Relaxed structures from a DFT study of W on Mo's site beside a vacancy of S in free-standing monolayer 2H-MoS2

They can include metastable forms and reference structures, such as a clean host or a free molecule. Learned potentials proposed many of the starting structures, and made any amorphous part.

A slab (Mo35S71W, charge +1, net moment 1 μB), relaxed in rev-vdW-DF2:
107
Lattice="19.0201 0 0 -9.5101 16.4719 0 0 0 19" pbc="T T F"
S 0 1.834 7.857
S 3.166 1.856 7.929
S 15.855 1.856 7.928
S -1.6 4.554 7.933
S 1.6 4.554 7.933
S -7.946 15.551 7.919
S 7.947 15.55 7.918
S 6.339 1.84 7.987
S 9.51 1.837 7.998
S 12.681 1.839 7.987
S 4.76 4.581 7.988
S 7.927 4.581 8.005
S 11.094 4.581 8.005
S 14.26 4.581 7.988
S -3.175 7.315 7.99
S 0 7.316 7.972
S 3.175 7.315 7.99
S 6.344 7.322 8.006
S 9.51 7.322 8.013
S 12.676 7.322 8.006
S -4.76 10.063 8
S -1.588 10.063 7.989
S 1.588 10.063 7.989
S 4.76 10.063 7.999
S 7.927 10.063 8.004
S 11.093 10.063 8.005
S -6.349 12.809 7.987
S -3.174 12.81 7.987
S 0 12.811 7.986
S 3.174 12.81 7.987
S 6.349 12.809 7.986
S 9.51 12.802 7.985
S -4.757 15.559 7.967
S -1.585 15.561 7.986
S 1.585 15.561 7.986
S 4.757 15.559 7.967
W 0 0.057 9.44
Mo 3.141 0.025 9.497
Mo 6.328 0.005 9.544
Mo 12.692 0.005 9.544
Mo 15.879 0.025 9.497
Mo -1.536 2.711 9.463
Mo 1.536 2.711 9.462
Mo 4.737 2.744 9.543
Mo 14.283 2.744 9.543
Mo -3.159 5.474 9.545
Mo 0 5.45 9.504
Mo 3.159 5.474 9.544
Mo -1.582 8.224 9.548
Mo 1.582 8.224 9.548
Mo -7.936 13.745 9.539
Mo -4.765 13.735 9.545
Mo 4.765 13.735 9.544
Mo 7.936 13.744 9.539
Mo 9.51 0.001 9.556
Mo 7.921 2.747 9.564
Mo 11.1 2.747 9.564
Mo 6.334 5.489 9.569
Mo 9.51 5.489 9.577
Mo 12.686 5.489 9.569
Mo -4.752 8.23 9.567
Mo 4.752 8.231 9.566
Mo 7.924 8.238 9.577
Mo 11.096 8.238 9.577
Mo -6.343 10.988 9.565
Mo -3.172 10.981 9.557
Mo 0 10.978 9.552
Mo 3.172 10.982 9.557
Mo 6.342 10.988 9.565
Mo 9.51 10.987 9.567
Mo -1.587 13.729 9.551
Mo 1.587 13.729 9.551
S 3.082 1.828 11.066
S 6.317 1.826 11.116
S 9.51 1.826 11.128
S 12.704 1.826 11.116
S 15.938 1.828 11.065
S -1.536 4.49 11.067
S 1.536 4.491 11.067
S 4.735 4.565 11.118
S 7.919 4.57 11.138
S 11.102 4.571 11.138
S 14.285 4.564 11.118
S -3.154 7.301 11.118
S 0 7.278 11.098
S 3.154 7.301 11.118
S 6.332 7.319 11.138
S 9.51 7.322 11.143
S 12.688 7.319 11.138
S -4.752 10.069 11.129
S -1.582 10.057 11.118
S 1.582 10.058 11.118
S 4.752 10.069 11.129
S 7.923 10.076 11.138
S 11.096 10.076 11.138
S -6.352 12.839 11.115
S -3.178 12.82 11.116
S 0 12.812 11.117
S 3.178 12.821 11.116
S 6.352 12.839 11.115
S 9.51 12.836 11.116
S -7.977 15.649 11.059
S -4.793 15.579 11.093
S -1.595 15.559 11.116
S 1.595 15.559 11.116
S 4.793 15.579 11.092
S 7.978 15.649 11.058

A slab (Mo35S71W), relaxed in rev-vdW-DF2:
107
Lattice="19.0201 0 0 -9.5101 16.4719 0 0 0 19" pbc="T T F"
S -0.001 1.833 7.85
S 3.166 1.856 7.93
S 15.852 1.856 7.933
S -1.6 4.555 7.935
S 1.598 4.555 7.934
S -7.948 15.552 7.924
S 7.947 15.553 7.926
S 6.341 1.839 7.988
S 9.511 1.837 8.003
S 12.68 1.839 7.991
S 4.761 4.581 7.988
S 7.927 4.58 8.008
S 11.094 4.58 8.01
S 14.259 4.581 7.991
S -3.175 7.315 7.992
S 0 7.32 7.974
S 3.175 7.316 7.991
S 6.343 7.322 8.009
S 9.51 7.322 8.016
S 12.677 7.322 8.01
S -4.76 10.063 8.004
S -1.588 10.064 7.994
S 1.588 10.065 7.994
S 4.76 10.064 8.004
S 7.926 10.064 8.009
S 11.094 10.064 8.009
S -6.348 12.809 7.988
S -3.172 12.81 7.992
S 0.001 12.812 7.994
S 3.173 12.81 7.994
S 6.347 12.81 7.99
S 9.51 12.803 7.988
S -4.753 15.558 7.969
S -1.584 15.561 7.991
S 1.585 15.561 7.993
S 4.754 15.558 7.972
W 0.001 0.069 9.445
Mo 3.142 0.025 9.498
Mo 6.329 0.006 9.549
Mo 15.878 0.025 9.501
Mo -1.531 2.707 9.458
Mo 1.531 2.707 9.457
Mo 4.735 2.747 9.542
Mo 14.285 2.748 9.546
Mo -3.158 5.471 9.547
Mo 0 5.451 9.506
Mo 3.158 5.471 9.544
Mo -7.937 13.745 9.542
Mo -4.766 13.735 9.549
Mo 7.937 13.745 9.543
Mo 9.51 0.002 9.563
Mo 12.691 0.006 9.552
Mo 7.919 2.746 9.569
Mo 11.101 2.746 9.571
Mo 6.335 5.489 9.571
Mo 9.51 5.491 9.581
Mo 12.685 5.489 9.574
Mo -4.751 8.231 9.572
Mo -1.584 8.224 9.553
Mo 1.584 8.224 9.552
Mo 4.751 8.231 9.571
Mo 7.924 8.238 9.581
Mo 11.096 8.238 9.582
Mo -6.343 10.989 9.57
Mo -3.171 10.981 9.564
Mo 0 10.978 9.56
Mo 3.171 10.981 9.564
Mo 6.343 10.989 9.571
Mo 9.51 10.987 9.572
Mo -1.588 13.729 9.558
Mo 1.588 13.729 9.56
Mo 4.766 13.735 9.552
S 3.078 1.828 11.069
S 6.312 1.829 11.122
S 9.509 1.828 11.135
S 12.707 1.829 11.125
S 15.943 1.829 11.072
S -1.534 4.488 11.071
S 1.535 4.488 11.069
S 4.734 4.564 11.123
S 7.917 4.571 11.143
S 11.102 4.572 11.144
S 14.286 4.565 11.127
S -3.154 7.297 11.125
S 0 7.276 11.099
S 3.154 7.296 11.124
S 6.332 7.318 11.143
S 12.688 7.319 11.145
S -4.753 10.069 11.136
S -1.583 10.055 11.125
S 1.583 10.055 11.125
S 4.753 10.068 11.136
S 7.924 10.076 11.143
S 11.096 10.076 11.143
S -6.354 12.84 11.122
S -3.18 12.821 11.123
S 0 12.812 11.125
S 3.18 12.82 11.124
S 6.355 12.84 11.124
S 9.511 12.837 11.123
S -4.794 15.581 11.095
S -1.597 15.562 11.123
S 1.596 15.561 11.125
S 4.795 15.581 11.098
S -7.977 15.651 11.063
S 7.979 15.651 11.064
S 9.51 7.322 11.15

A slab (Mo35S71W, charge -1, net moment 1 μB), relaxed in rev-vdW-DF2:
107
Lattice="19.0201 0 0 -9.5101 16.4719 0 0 0 19" pbc="T T F"
S -0.001 1.848 7.845
S 3.203 1.839 7.909
S 15.817 1.838 7.909
S -1.594 4.573 7.93
S 1.594 4.57 7.931
S -7.951 15.565 7.943
S 7.951 15.566 7.943
S 6.352 1.833 7.986
S 9.51 1.832 8.003
S 12.668 1.832 7.986
S 4.764 4.582 7.987
S 7.929 4.58 8.01
S 11.091 4.58 8.01
S 14.255 4.582 7.986
S -3.175 7.321 7.994
S 0 7.317 7.982
S 3.175 7.32 7.995
S 6.344 7.327 8.016
S 9.51 7.328 8.023
S 12.676 7.327 8.016
S -4.76 10.068 8.014
S -1.587 10.063 8.002
S 1.587 10.063 8.003
S 4.76 10.068 8.014
S 7.927 10.073 8.022
S 11.093 10.073 8.021
S -6.35 12.816 8
S -3.17 12.805 8
S 0 12.806 8
S 3.17 12.805 8
S 6.35 12.816 8.001
S 9.51 12.816 8.004
S -4.743 15.548 7.969
S 4.744 15.549 7.97
S -1.58 15.553 7.994
S 1.58 15.553 7.994
Mo 1.587 2.678 9.427
Mo 17.432 2.682 9.425
Mo 3.163 0.022 9.5
Mo 15.858 0.023 9.501
W 0.002 0.109 9.469
Mo 4.747 2.739 9.536
Mo 14.273 2.74 9.536
Mo 0 5.452 9.511
Mo 3.161 5.471 9.538
Mo 15.859 5.471 9.538
Mo 6.338 0 9.55
Mo 12.683 0 9.55
Mo 7.923 2.743 9.57
Mo 11.097 2.743 9.57
Mo 6.337 5.488 9.572
Mo 9.51 5.492 9.584
Mo 12.683 5.488 9.572
Mo -4.75 8.233 9.577
Mo -1.582 8.224 9.559
Mo 1.582 8.224 9.56
Mo 4.75 8.232 9.577
Mo 7.924 8.242 9.589
Mo 11.096 8.242 9.589
Mo -6.342 10.995 9.581
Mo -3.169 10.98 9.573
Mo 0 10.976 9.569
Mo 3.169 10.98 9.573
Mo 6.342 10.995 9.582
Mo 9.51 10.997 9.585
Mo -4.759 13.734 9.557
Mo -1.585 13.725 9.565
Mo 1.586 13.725 9.565
Mo 4.759 13.734 9.557
Mo -7.936 13.756 9.555
Mo 7.936 13.756 9.555
Mo 0 16.47 9.565
S 3.097 1.818 11.077
S 6.317 1.826 11.121
S 9.51 1.825 11.136
S 12.703 1.826 11.122
S 15.924 1.82 11.076
S -1.547 4.463 11.053
S 1.546 4.461 11.053
S 4.732 4.558 11.117
S 7.918 4.569 11.143
S 11.102 4.569 11.143
S 14.288 4.558 11.116
S -3.153 7.29 11.127
S 0 7.27 11.106
S 3.153 7.29 11.127
S 6.331 7.316 11.147
S 12.689 7.316 11.147
S -4.752 10.068 11.143
S -1.582 10.052 11.134
S 1.582 10.052 11.134
S 4.752 10.068 11.144
S -6.351 12.848 11.132
S -3.176 12.819 11.131
S 0 12.81 11.133
S 3.176 12.819 11.132
S 6.352 12.848 11.133
S 9.51 12.851 11.136
S -4.783 15.579 11.1
S -1.593 15.559 11.127
S 1.594 15.559 11.127
S 4.784 15.579 11.1
S -7.969 15.673 11.075
S 7.971 15.673 11.074
S 9.51 7.322 11.155
S 7.924 10.081 11.153
S 11.097 10.081 11.153
